Relaxed structures from a DFT study of Ga on Si's site at the Si core of the basal 30° Shockley partial in SiC (P63mc)

They can include metastable forms and reference structures, such as a clean host or a free molecule. Learned potentials proposed many of the starting structures, and made any amorphous part.

The defect in the perfect supercell (C448GaSi447, charge +1), relaxed in r2SCAN:
896
Lattice="18.6574 -20.1532 -1.5388 18.6574 20.1532 1.5388 0 0 12.3107" pbc="T T T"
Ga 18.663 -20.137 -1.526
Si 17.774 -17.614 -0.003
C 17.762 -15.719 0.01
Si 15.99 -15.108 0
Si 21.322 -15.107 0.001
C 15.988 -13.22 0
C 21.323 -13.219 0.004
Si 14.213 -12.592 -0.001
Si 19.544 -12.591 0
Si 24.874 -12.595 0.001
C 14.212 -10.698 0
C 19.544 -10.697 0.001
C 24.875 -10.7 0.001
Si 10.66 -10.077 0.001
Si 15.99 -10.075 0.001
Si 21.322 -10.075 0.001
Si 26.652 -10.077 0.001
C 10.659 -8.189 0.001
C 15.99 -8.187 0
C 21.321 -8.186 0
C 26.652 -8.189 0
Si 7.106 -7.56 0.002
Si 12.437 -7.557 0.001
Si 17.767 -7.556 0.001
Si 23.098 -7.556 0
Si 28.429 -7.559 0
C 7.106 -5.665 0.001
C 12.436 -5.663 0.001
C 17.767 -5.662 0
C 23.098 -5.662 -0.001
C 28.429 -5.664 -0.002
Si 5.328 -5.041 0.001
Si 10.659 -5.039 0.001
Si 15.99 -5.038 0
Si 21.321 -5.038 -0.001
Si 26.652 -5.039 -0.002
Si 31.983 -5.041 -0.003
C 5.33 -3.153 0.003
C 10.66 -3.151 0.002
C 15.99 -3.15 0.001
C 21.322 -3.15 0
C 26.652 -3.151 -0.001
C 31.982 -3.153 -0.002
Si 3.549 -2.522 0.002
Si 8.883 -2.52 0.002
Si 14.214 -2.519 0.001
Si 19.544 -2.519 0
Si 24.875 -2.519 -0.001
Si 30.206 -2.52 -0.003
C 35.429 -0.668 -0.006
C 3.551 -0.628 0.006
C 8.884 -0.626 0.004
C 14.214 -0.625 0.002
C 19.545 -0.625 0.001
C 24.875 -0.625 -0.001
C 30.203 -0.626 -0.002
Si 5.326 -0.002 0.007
Si 10.66 -0.001 0.003
Si 15.991 -0.001 0.002
Si 21.322 -0.001 0
Si 26.652 -0.001 -0.001
C 18.656 -18.265 1.538
Si 20.432 -17.632 1.541
C 15.101 -15.738 1.539
C 20.433 -15.735 1.54
Si 18.654 -15.107 1.54
C 13.325 -13.226 1.538
C 18.657 -13.219 1.542
C 23.987 -13.226 1.541
Si 16.879 -12.592 1.538
Si 22.21 -12.592 1.541
C 11.548 -10.701 1.539
C 16.879 -10.698 1.539
C 22.21 -10.698 1.541
Si 13.325 -10.076 1.54
Si 18.656 -10.074 1.54
Si 23.987 -10.076 1.54
C 7.995 -8.19 1.54
C 13.325 -8.188 1.54
C 18.656 -8.186 1.539
C 23.987 -8.188 1.539
C 29.317 -8.19 1.538
Si 9.771 -7.558 1.54
Si 15.102 -7.556 1.54
Si 20.433 -7.556 1.54
Si 25.764 -7.557 1.539
C 9.771 -5.664 1.54
C 15.102 -5.662 1.54
C 20.433 -5.662 1.539
C 25.764 -5.663 1.538
C 31.094 -5.665 1.537
Si 7.994 -5.04 1.54
Si 13.325 -5.039 1.54
Si 18.655 -5.038 1.539
Si 23.987 -5.039 1.538
Si 29.317 -5.041 1.537
C 7.995 -3.152 1.541
C 13.325 -3.151 1.54
C 23.987 -3.15 1.538
C 29.317 -3.152 1.537
C 18.656 -3.15 1.539
Si 6.217 -2.52 1.541
Si 11.548 -2.52 1.54
Si 16.879 -2.519 1.539
Si 22.21 -2.519 1.538
Si 27.54 -2.52 1.537
Si 32.87 -2.52 1.536
C 6.22 -0.626 1.544
C 11.549 -0.625 1.542
C 16.879 -0.625 1.54
C 22.21 -0.625 1.539
C 27.54 -0.626 1.538
C 32.857 -0.627 1.545
Si 7.995 -0.001 1.543
Si 13.326 -0.001 1.541
Si 18.656 -0.001 1.54
Si 23.987 -0.001 1.538
Si 29.318 0 1.538
Si 34.647 -0.003 1.536
C 2.663 1.888 1.541
C 7.994 1.887 1.542
C 13.325 1.887 1.54
C 18.656 1.887 1.539
C 23.987 1.887 1.538
C 29.318 1.888 1.537
C 34.65 1.889 1.537
Si 4.438 2.519 1.544
Si 9.771 2.519 1.542
Si 15.102 2.518 1.54
Si 20.433 2.518 1.539
Si 25.764 2.519 1.538
Si 31.096 2.52 1.537
C 4.442 4.415 1.542
C 9.771 4.413 1.54
C 15.102 4.412 1.54
C 20.433 4.412 1.539
C 25.764 4.413 1.538
C 31.095 4.414 1.537
Si 7.993 5.038 1.54
Si 13.325 5.036 1.539
Si 18.655 5.036 1.538
Si 23.987 5.036 1.538
Si 29.318 5.038 1.537
C 7.994 6.926 1.54
C 13.325 6.924 1.54
C 18.656 6.923 1.539
C 23.987 6.924 1.539
C 29.317 6.926 1.538
Si 11.548 7.556 1.539
Si 16.879 7.554 1.539
Si 22.21 7.555 1.539
Si 27.54 7.557 1.538
C 16.879 9.448 1.539
C 22.21 9.449 1.539
C 11.548 9.45 1.539
C 27.54 9.451 1.539
Si 13.325 10.073 1.539
Si 18.656 10.072 1.539
Si 23.987 10.073 1.54
C 13.324 11.961 1.538
C 18.656 11.959 1.539
C 23.987 11.96 1.54
Si 15.102 12.592 1.538
Si 20.432 12.592 1.54
C 15.101 14.484 1.537
C 20.432 14.485 1.54
Si 18.654 15.118 1.538
C 18.656 17.007 1.54
Si 16.862 17.633 1.532
C 0.938 -0.664 1.627
Si 2.665 -0.007 1.56
Si 17.77 -17.633 3.077
C 17.768 -15.737 3.079
Si 15.991 -15.114 3.076
Si 21.32 -15.113 3.078
C 15.991 -13.225 3.078
C 21.322 -13.224 3.079
Si 14.214 -12.594 3.077
Si 19.545 -12.591 3.079
Si 24.875 -12.595 3.079
C 14.213 -10.7 3.078
C 19.545 -10.697 3.079
C 24.875 -10.7 3.079
Si 10.66 -10.077 3.079
Si 15.991 -10.075 3.079
Si 21.322 -10.074 3.079
Si 26.652 -10.077 3.079
C 10.66 -8.189 3.079
C 15.99 -8.187 3.078
C 21.321 -8.186 3.078
C 26.652 -8.189 3.077
Si 7.106 -7.559 3.079
Si 12.437 -7.557 3.079
Si 17.767 -7.556 3.079
Si 23.098 -7.556 3.078
Si 28.429 -7.559 3.077
C 7.107 -5.665 3.079
C 12.436 -5.663 3.079
C 17.767 -5.661 3.078
C 23.098 -5.662 3.077
C 28.428 -5.664 3.076
Si 5.329 -5.041 3.079
Si 10.659 -5.039 3.079
Si 15.99 -5.038 3.078
Si 21.321 -5.038 3.077
Si 26.652 -5.04 3.076
Si 31.982 -5.042 3.075
C 5.332 -3.153 3.081
C 10.66 -3.151 3.08
C 15.99 -3.15 3.079
C 21.321 -3.15 3.077
C 26.652 -3.151 3.076
C 31.981 -3.154 3.077
Si 3.554 -2.519 3.079
Si 8.883 -2.52 3.08
Si 14.214 -2.519 3.079
Si 19.544 -2.519 3.078
Si 24.875 -2.519 3.076
Si 30.204 -2.52 3.075
C 3.572 -0.625 3.091
C 8.884 -0.625 3.081
C 14.214 -0.625 3.08
C 19.545 -0.625 3.078
C 24.875 -0.625 3.077
C 30.202 -0.626 3.078
C 35.539 -0.629 3.076
Si 0.012 -0.006 3.085
Si 5.337 0 3.088
Si 10.661 -0.001 3.081
Si 15.991 -0.001 3.079
Si 21.322 -0.001 3.078
Si 26.652 0 3.077
Si 31.98 0.001 3.081
C 5.331 1.888 3.082
C 10.66 1.887 3.08
C 15.99 1.887 3.079
C 21.321 1.887 3.077
C 26.652 1.888 3.076
C 31.982 1.888 3.076
Si 7.107 2.52 3.082
Si 12.437 2.518 3.08
Si 17.767 2.518 3.078
Si 23.098 2.518 3.077
Si 28.429 2.52 3.076
Si 33.763 2.521 3.075
C 7.107 4.414 3.08
C 12.436 4.412 3.079
C 17.767 4.412 3.078
C 23.098 4.412 3.077
C 28.429 4.414 3.076
Si 5.328 5.039 3.079
Si 10.659 5.037 3.079
Si 15.99 5.036 3.078
Si 21.321 5.036 3.077
Si 26.652 5.037 3.076
Si 31.983 5.039 3.076
C 10.659 6.925 3.079
C 15.99 6.923 3.078
C 21.321 6.924 3.078
C 26.652 6.925 3.077
Si 8.882 7.557 3.079
Si 14.213 7.555 3.078
Si 19.544 7.554 3.078
Si 24.875 7.556 3.077
Si 30.206 7.558 3.077
C 14.213 9.449 3.078
C 19.544 9.448 3.078
C 24.875 9.45 3.078
C 8.883 9.451 3.078
Si 10.66 10.075 3.078
Si 15.991 10.072 3.078
Si 21.321 10.073 3.079
Si 26.652 10.075 3.079
C 15.99 11.96 3.077
C 21.322 11.96 3.078
Si 12.437 12.593 3.077
Si 17.768 12.592 3.078
Si 23.099 12.592 3.079
C 17.767 14.485 3.077
C 23.1 14.484 3.079
Si 15.99 15.107 3.077
Si 21.322 15.109 3.078
C 15.987 16.989 3.081
C 21.328 16.99 3.081
Si 19.55 17.637 3.089
C 18.655 -18.264 4.617
Si 20.432 -17.634 4.62
C 15.102 -15.739 4.616
C 20.433 -15.738 4.618
Si 18.655 -15.114 4.616
C 13.326 -13.226 4.616
C 18.657 -13.224 4.617
C 23.987 -13.226 4.618
Si 16.879 -12.594 4.616
Si 22.21 -12.594 4.617
C 11.548 -10.701 4.617
C 16.879 -10.699 4.617
C 22.21 -10.699 4.617
Si 13.325 -10.076 4.617
Si 18.656 -10.074 4.617
Si 23.987 -10.076 4.617
C 7.995 -8.19 4.618
C 13.325 -8.188 4.617
C 18.655 -8.186 4.617
C 23.987 -8.188 4.617
C 29.317 -8.19 4.616
Si 9.771 -7.558 4.618
Si 15.102 -7.556 4.617
Si 20.433 -7.556 4.617
Si 25.763 -7.558 4.616
C 9.771 -5.664 4.618
C 15.102 -5.662 4.617
C 20.433 -5.661 4.616
C 25.763 -5.663 4.615
C 31.093 -5.666 4.615
Si 7.994 -5.04 4.618
Si 13.325 -5.039 4.617
Si 18.655 -5.038 4.616
Si 23.986 -5.039 4.615
Si 29.317 -5.041 4.614
C 7.996 -3.152 4.619
C 13.325 -3.151 4.618
C 23.987 -3.15 4.615
C 29.316 -3.152 4.615
C 18.656 -3.15 4.617
Si 6.219 -2.52 4.619
Si 11.548 -2.52 4.618
Si 16.879 -2.519 4.617
Si 22.21 -2.519 4.616
Si 27.539 -2.52 4.614
Si 32.87 -2.52 4.613
C 0.887 -0.626 4.632
C 6.225 -0.626 4.624
C 11.549 -0.625 4.619
C 16.879 -0.625 4.618
C 22.21 -0.625 4.616
C 27.539 -0.626 4.615
C 32.87 -0.626 4.615
Si 2.665 -0.002 4.623
Si 7.998 -0.001 4.622
Si 13.326 -0.001 4.619
Si 18.656 -0.001 4.617
Si 23.987 -0.001 4.616
Si 29.317 0 4.617
Si 34.651 -0.001 4.614
C 2.664 1.888 4.619
C 7.995 1.888 4.62
C 13.325 1.887 4.618
C 18.656 1.887 4.617
C 23.987 1.887 4.615
C 29.317 1.888 4.615
C 34.648 1.888 4.614
Si 4.441 2.519 4.62
Si 9.772 2.519 4.619
Si 15.102 2.518 4.618
Si 20.433 2.518 4.617
Si 25.763 2.519 4.616
Si 31.095 2.521 4.616
C 4.441 4.414 4.619
C 9.771 4.413 4.618
C 15.102 4.412 4.617
C 20.433 4.412 4.616
C 25.764 4.413 4.615
C 31.094 4.414 4.615
Si 7.994 5.038 4.618
Si 13.325 5.036 4.617
Si 18.656 5.036 4.616
Si 23.986 5.037 4.615
Si 29.317 5.038 4.615
C 7.995 6.926 4.618
C 13.325 6.924 4.617
C 18.656 6.923 4.617
C 23.987 6.924 4.617
C 29.317 6.926 4.616
Si 11.548 7.556 4.617
Si 16.879 7.554 4.617
Si 22.21 7.555 4.616
Si 27.54 7.557 4.616
C 16.879 9.448 4.617
C 22.21 9.449 4.617
C 11.548 9.45 4.617
C 27.54 9.451 4.617
Si 13.325 10.073 4.617
Si 18.656 10.072 4.617
Si 23.987 10.073 4.618
C 13.324 11.961 4.616
C 18.656 11.96 4.616
C 23.987 11.961 4.618
Si 15.102 12.591 4.617
Si 20.433 12.592 4.618
C 15.1 14.483 4.617
C 20.433 14.485 4.618
Si 18.654 15.109 4.617
C 18.653 16.989 4.622
Si 16.88 17.631 4.612
Si 17.769 -17.633 6.159
C 17.767 -15.737 6.155
Si 15.991 -15.114 6.154
Si 21.319 -15.114 6.157
C 15.991 -13.225 6.155
C 21.322 -13.224 6.156
Si 14.214 -12.594 6.155
Si 19.545 -12.591 6.155
Si 24.875 -12.595 6.156
C 14.213 -10.7 6.156
C 19.545 -10.697 6.155
C 24.875 -10.7 6.156
Si 10.66 -10.077 6.156
Si 15.991 -10.075 6.156
Si 21.322 -10.074 6.156
Si 26.652 -10.077 6.156
C 10.66 -8.189 6.156
C 15.99 -8.187 6.156
C 21.321 -8.186 6.155
C 26.652 -8.189 6.155
Si 7.106 -7.559 6.157
Si 12.437 -7.557 6.156
Si 17.767 -7.556 6.156
Si 23.098 -7.556 6.156
Si 28.429 -7.559 6.155
C 7.106 -5.664 6.157
C 12.436 -5.663 6.156
C 17.767 -5.662 6.156
C 23.098 -5.662 6.155
C 28.428 -5.664 6.154
Si 5.328 -5.04 6.156
Si 10.659 -5.04 6.156
Si 15.99 -5.038 6.155
Si 21.321 -5.038 6.155
Si 26.651 -5.04 6.153
Si 31.982 -5.042 6.152
C 5.329 -3.152 6.158
C 10.66 -3.151 6.158
C 15.99 -3.15 6.156
C 21.321 -3.15 6.155
C 26.651 -3.151 6.154
C 31.981 -3.153 6.153
Si 3.551 -2.52 6.157
Si 8.884 -2.52 6.157
Si 14.214 -2.519 6.156
Si 19.544 -2.519 6.155
Si 24.874 -2.519 6.154
Si 30.205 -2.52 6.152
C 3.556 -0.626 6.16
C 8.886 -0.626 6.16
C 14.214 -0.625 6.157
C 19.545 -0.625 6.156
C 24.875 -0.625 6.154
C 30.205 -0.626 6.153
C 35.535 -0.627 6.154
Si -0.002 0.001 6.157
Si 5.331 -0.001 6.161
Si 10.662 -0.001 6.159
Si 15.991 -0.001 6.157
Si 21.322 -0.001 6.156
Si 26.651 0 6.155
Si 31.984 0 6.154
C 5.33 1.888 6.159
C 10.66 1.887 6.158
C 15.99 1.887 6.156
C 21.322 1.887 6.155
C 26.652 1.888 6.154
C 31.983 1.888 6.153
Si 7.106 2.519 6.159
Si 12.437 2.518 6.157
Si 17.768 2.518 6.156
Si 23.098 2.518 6.155
Si 28.429 2.52 6.154
Si 33.762 2.52 6.155
C 7.106 4.414 6.157
C 12.436 4.412 6.157
C 17.767 4.412 6.155
C 23.098 4.412 6.155
C 28.429 4.414 6.154
Si 5.328 5.039 6.157
Si 10.659 5.037 6.156
Si 15.99 5.036 6.155
Si 21.321 5.036 6.155
Si 26.652 5.037 6.154
Si 31.983 5.039 6.154
C 10.659 6.925 6.157
C 15.99 6.923 6.156
C 21.321 6.924 6.155
C 26.652 6.925 6.155
Si 8.883 7.557 6.156
Si 14.213 7.555 6.156
Si 19.544 7.554 6.155
Si 24.875 7.556 6.155
Si 30.206 7.558 6.155
C 14.213 9.449 6.156
C 19.545 9.448 6.155
C 24.875 9.45 6.156
C 8.883 9.451 6.156
Si 10.66 10.075 6.156
Si 15.991 10.072 6.156
Si 21.322 10.073 6.156
Si 26.652 10.075 6.157
C 15.99 11.959 6.155
C 21.322 11.961 6.156
Si 12.437 12.593 6.155
Si 17.767 12.59 6.156
Si 23.098 12.593 6.157
C 17.765 14.482 6.156
C 23.098 14.488 6.157
Si 15.99 15.111 6.153
Si 21.319 15.113 6.155
C 15.989 16.999 6.154
C 21.321 17.001 6.157
Si 19.542 17.634 6.155
C 18.654 -18.264 7.695
Si 20.43 -17.633 7.7
C 15.101 -15.738 7.693
C 20.432 -15.736 7.697
Si 18.654 -15.107 7.692
C 13.325 -13.226 7.694
C 18.657 -13.219 7.692
C 23.987 -13.226 7.695
Si 16.879 -12.592 7.694
Si 22.21 -12.592 7.694
C 11.548 -10.701 7.694
C 16.879 -10.698 7.694
C 22.21 -10.698 7.694
Si 13.325 -10.076 7.695
Si 18.656 -10.074 7.695
Si 23.987 -10.076 7.695
C 7.994 -8.19 7.695
C 13.325 -8.188 7.695
C 18.656 -8.186 7.694
C 23.987 -8.188 7.694
C 29.316 -8.19 7.694
Si 9.771 -7.558 7.695
Si 15.102 -7.556 7.695
Si 20.433 -7.556 7.695
Si 25.764 -7.557 7.694
C 9.771 -5.664 7.695
C 15.102 -5.662 7.695
C 20.433 -5.662 7.694
C 25.764 -5.663 7.693
C 31.093 -5.666 7.692
Si 7.994 -5.04 7.695
Si 13.325 -5.039 7.695
Si 18.655 -5.038 7.694
Si 23.986 -5.039 7.693
Si 29.317 -5.041 7.692
C 7.995 -3.152 7.697
C 13.325 -3.151 7.696
C 23.987 -3.15 7.693
C 29.316 -3.152 7.691
C 18.656 -3.15 7.694
Si 6.217 -2.52 7.696
Si 11.549 -2.519 7.696
Si 16.879 -2.519 7.695
Si 22.21 -2.519 7.693
Si 27.539 -2.52 7.692
Si 32.87 -2.521 7.69
C 0.885 -0.627 7.681
C 6.222 -0.626 7.697
C 11.549 -0.625 7.697
C 16.879 -0.625 7.695
C 22.21 -0.625 7.694
C 27.538 -0.626 7.692
C 32.869 -0.626 7.691
Si 2.663 -0.001 7.7
Si 7.998 -0.001 7.699
Si 13.326 -0.001 7.697
Si 18.656 -0.001 7.695
Si 23.987 -0.001 7.694
Si 29.315 0 7.691
Si 34.649 -0.002 7.696
C 2.663 1.888 7.697
C 7.995 1.888 7.697
C 13.325 1.887 7.696
C 18.656 1.887 7.694
C 23.987 1.887 7.693
C 29.317 1.888 7.691
C 34.647 1.888 7.693
Si 4.44 2.519 7.698
Si 9.772 2.519 7.697
Si 15.102 2.518 7.696
Si 20.433 2.518 7.694
Si 25.764 2.519 7.694
Si 31.095 2.521 7.693
C 4.44 4.414 7.696
C 9.771 4.413 7.696
C 15.102 4.412 7.695
C 20.433 4.412 7.694
C 25.764 4.413 7.693
C 31.094 4.414 7.692
Si 7.994 5.038 7.695
Si 13.325 5.036 7.695
Si 18.656 5.036 7.694
Si 23.986 5.036 7.693
Si 29.317 5.038 7.692
C 7.994 6.926 7.696
C 13.325 6.924 7.695
C 18.656 6.923 7.694
C 23.987 6.924 7.694
C 29.317 6.926 7.694
Si 11.548 7.556 7.695
Si 16.879 7.554 7.694
Si 22.21 7.555 7.694
Si 27.54 7.557 7.694
C 16.879 9.448 7.694
C 22.21 9.449 7.695
C 11.548 9.45 7.695
C 27.54 9.451 7.695
Si 13.325 10.073 7.695
Si 18.656 10.072 7.695
Si 23.987 10.074 7.695
C 13.324 11.961 7.693
C 18.656 11.959 7.694
C 23.987 11.962 7.695
Si 15.102 12.592 7.694
Si 20.433 12.592 7.695
C 15.1 14.486 7.692
C 20.432 14.487 7.695
Si 18.653 15.11 7.693
C 18.654 16.997 7.694
Si 16.878 17.632 7.691
Si 17.771 -17.615 9.24
C 17.762 -15.719 9.223
Si 15.989 -15.108 9.23
Si 21.322 -15.107 9.234
C 15.988 -13.22 9.233
C 21.323 -13.22 9.232
Si 14.212 -12.592 9.232
Si 19.544 -12.591 9.233
Si 24.874 -12.595 9.234
C 14.212 -10.698 9.233
C 19.544 -10.697 9.233
C 24.875 -10.7 9.234
Si 10.66 -10.077 9.234
Si 15.99 -10.075 9.234
Si 21.322 -10.075 9.234
Si 26.652 -10.077 9.234
C 10.66 -8.189 9.234
C 15.99 -8.187 9.233
C 21.321 -8.186 9.233
C 26.652 -8.189 9.233
Si 7.106 -7.559 9.234
Si 12.437 -7.557 9.234
Si 17.767 -7.556 9.234
Si 23.098 -7.556 9.233
Si 28.429 -7.559 9.233
C 7.106 -5.665 9.234
C 12.436 -5.663 9.234
C 17.767 -5.662 9.233
C 23.098 -5.662 9.232
C 28.428 -5.664 9.231
Si 5.328 -5.041 9.234
Si 10.659 -5.039 9.234
Si 15.99 -5.038 9.233
Si 21.321 -5.038 9.232
Si 26.652 -5.039 9.231
Si 31.982 -5.042 9.23
C 5.331 -3.153 9.235
C 10.66 -3.151 9.235
C 15.991 -3.15 9.234
C 21.322 -3.15 9.233
C 26.652 -3.151 9.232
C 31.98 -3.154 9.229
Si 3.551 -2.52 9.234
Si 8.883 -2.52 9.235
Si 14.214 -2.519 9.234
Si 19.544 -2.519 9.233
Si 24.875 -2.519 9.232
Si 30.204 -2.521 9.229
C 3.566 -0.626 9.23
C 8.884 -0.625 9.237
C 14.214 -0.625 9.235
C 19.545 -0.625 9.233
C 24.875 -0.625 9.232
C 30.199 -0.626 9.228
C 35.534 -0.631 9.231
Si 0.006 -0.004 9.232
Si 5.335 0.001 9.238
Si 10.661 -0.001 9.237
Si 15.991 -0.001 9.235
Si 21.322 -0.001 9.233
Si 26.652 -0.001 9.232
Si 31.976 0 9.227
C 5.33 1.888 9.236
C 10.659 1.887 9.235
C 15.99 1.887 9.234
C 21.322 1.887 9.233
C 26.652 1.887 9.232
C 31.981 1.888 9.229
Si 7.106 2.52 9.237
Si 12.437 2.518 9.235
Si 17.768 2.518 9.234
Si 23.098 2.518 9.233
Si 28.429 2.519 9.232
Si 33.762 2.519 9.235
C 7.106 4.414 9.235
C 12.436 4.412 9.234
C 17.767 4.412 9.233
C 23.098 4.412 9.232
C 28.429 4.413 9.232
Si 5.328 5.039 9.234
Si 10.659 5.037 9.234
Si 15.99 5.036 9.233
Si 21.321 5.036 9.232
Si 26.652 5.037 9.232
Si 31.983 5.039 9.231
C 10.659 6.925 9.234
C 15.99 6.923 9.233
C 21.321 6.924 9.233
C 26.652 6.925 9.233
Si 8.882 7.557 9.234
Si 14.213 7.555 9.233
Si 19.544 7.555 9.233
Si 24.875 7.556 9.232
Si 30.206 7.558 9.232
C 14.213 9.449 9.233
C 19.545 9.448 9.233
C 24.875 9.45 9.233
C 8.883 9.451 9.234
Si 10.66 10.075 9.234
Si 15.991 10.072 9.233
Si 21.321 10.073 9.234
Si 26.652 10.075 9.234
C 15.99 11.959 9.232
C 21.321 11.961 9.233
Si 12.437 12.593 9.232
Si 17.767 12.59 9.232
Si 23.098 12.593 9.234
C 17.765 14.482 9.231
C 23.097 14.488 9.234
Si 15.989 15.11 9.23
Si 21.319 15.112 9.234
C 15.988 16.998 9.229
C 21.32 17 9.235
Si 19.54 17.633 9.231
C 0.935 -0.668 10.68
C 18.654 -18.152 10.771
Si 20.427 -17.615 10.778
C 15.104 -15.736 10.771
C 20.444 -15.72 10.774
Si 18.655 -15.113 10.771
C 13.325 -13.225 10.772
C 18.656 -13.221 10.772
C 23.986 -13.226 10.773
Si 16.879 -12.592 10.771
Si 22.209 -12.592 10.772
C 11.548 -10.701 10.772
C 16.879 -10.697 10.772
C 22.21 -10.698 10.773
Si 13.325 -10.075 10.773
Si 18.656 -10.074 10.773
Si 23.987 -10.076 10.773
C 7.995 -8.19 10.773
C 13.325 -8.187 10.772
C 18.656 -8.186 10.772
C 23.987 -8.188 10.772
C 29.317 -8.19 10.771
Si 9.771 -7.558 10.773
Si 15.102 -7.556 10.773
Si 20.433 -7.556 10.773
Si 25.764 -7.557 10.772
C 9.771 -5.664 10.773
C 15.102 -5.662 10.772
C 20.433 -5.662 10.772
C 25.764 -5.663 10.771
C 31.094 -5.665 10.77
Si 7.993 -5.04 10.773
Si 13.325 -5.039 10.773
Si 18.656 -5.038 10.772
Si 23.987 -5.039 10.771
Si 29.317 -5.04 10.77
C 7.995 -3.152 10.774
C 13.325 -3.151 10.773
C 18.656 -3.15 10.772
C 23.987 -3.15 10.771
C 29.317 -3.152 10.77
Si 6.216 -2.52 10.774
Si 11.548 -2.52 10.774
Si 16.879 -2.519 10.772
Si 22.21 -2.519 10.771
Si 27.54 -2.52 10.77
Si 32.869 -2.521 10.766
C 6.219 -0.626 10.777
C 11.549 -0.625 10.775
C 16.879 -0.625 10.773
C 22.21 -0.625 10.772
C 27.54 -0.626 10.771
C 32.852 -0.627 10.758
Si 2.663 -0.003 10.774
Si 7.995 -0.001 10.777
Si 13.326 -0.001 10.774
Si 18.656 -0.001 10.773
Si 23.987 -0.001 10.772
Si 29.317 0 10.77
Si 34.639 -0.004 10.775
C 2.661 1.889 10.776
C 7.994 1.887 10.775
C 13.325 1.887 10.774
C 18.656 1.887 10.772
C 23.987 1.887 10.771
C 29.317 1.888 10.77
C 34.648 1.889 10.77
Si 4.437 2.52 10.777
Si 9.771 2.519 10.775
Si 15.102 2.518 10.773
Si 20.433 2.518 10.772
Si 25.764 2.519 10.771
Si 31.096 2.519 10.771
C 4.442 4.415 10.773
C 9.771 4.413 10.774
C 15.101 4.412 10.773
C 20.433 4.412 10.772
C 25.764 4.413 10.771
C 31.095 4.414 10.771
Si 7.993 5.038 10.773
Si 13.325 5.036 10.773
Si 18.655 5.036 10.772
Si 23.987 5.036 10.771
Si 29.318 5.038 10.77
C 7.994 6.926 10.773
C 13.325 6.924 10.773
C 18.656 6.923 10.772
C 23.987 6.924 10.772
C 29.317 6.926 10.771
Si 11.548 7.556 10.773
Si 16.879 7.554 10.772
Si 22.209 7.555 10.771
Si 27.54 7.557 10.771
C 11.548 9.45 10.772
C 16.879 9.448 10.772
C 22.21 9.449 10.772
C 27.54 9.451 10.772
Si 13.325 10.073 10.772
Si 18.656 10.072 10.772
Si 23.987 10.073 10.773
C 13.324 11.961 10.771
C 18.655 11.96 10.772
C 23.987 11.962 10.772
Si 15.102 12.591 10.771
Si 20.433 12.592 10.772
C 15.1 14.483 10.768
C 20.432 14.484 10.772
Si 18.652 15.107 10.769
C 18.651 16.987 10.766
Si 16.877 17.628 10.769
Si 31.984 -0.001 12.309
C 5.328 1.887 12.314
C 10.659 1.887 12.313
C 15.99 1.887 12.312
C 21.322 1.887 12.31
C 26.652 1.887 12.309
C 31.983 1.888 12.309
Si 7.105 2.519 12.315
Si 12.437 2.518 12.313
Si 17.767 2.518 12.311
Si 23.098 2.518 12.31
Si 28.43 2.519 12.31
Si 33.764 2.52 12.31
C 7.106 4.413 12.313
C 12.436 4.412 12.312
C 17.767 4.412 12.311
C 23.098 4.412 12.31
C 28.429 4.413 12.309
Si 5.327 5.039 12.312
Si 10.659 5.037 12.312
Si 15.99 5.036 12.311
Si 21.321 5.036 12.31
Si 26.652 5.037 12.309
Si 31.984 5.039 12.309
C 10.659 6.925 12.312
C 15.99 6.923 12.311
C 21.321 6.924 12.311
C 26.652 6.925 12.31
Si 8.882 7.557 12.312
Si 14.213 7.555 12.311
Si 19.544 7.555 12.31
Si 24.875 7.556 12.31
Si 30.206 7.558 12.31
C 14.213 9.449 12.311
C 19.544 9.448 12.311
C 24.875 9.45 12.311
C 8.883 9.451 12.311
Si 10.66 10.075 12.311
Si 15.991 10.072 12.311
Si 21.321 10.073 12.312
Si 26.652 10.075 12.312
C 15.99 11.96 12.31
C 21.321 11.96 12.311
Si 12.437 12.593 12.31
Si 17.768 12.592 12.311
Si 23.099 12.592 12.312
C 17.767 14.485 12.31
C 23.1 14.484 12.312
Si 15.989 15.107 12.306
Si 21.321 15.108 12.311
C 15.985 16.988 12.303
C 21.327 16.99 12.312
Si 19.546 17.633 12.294
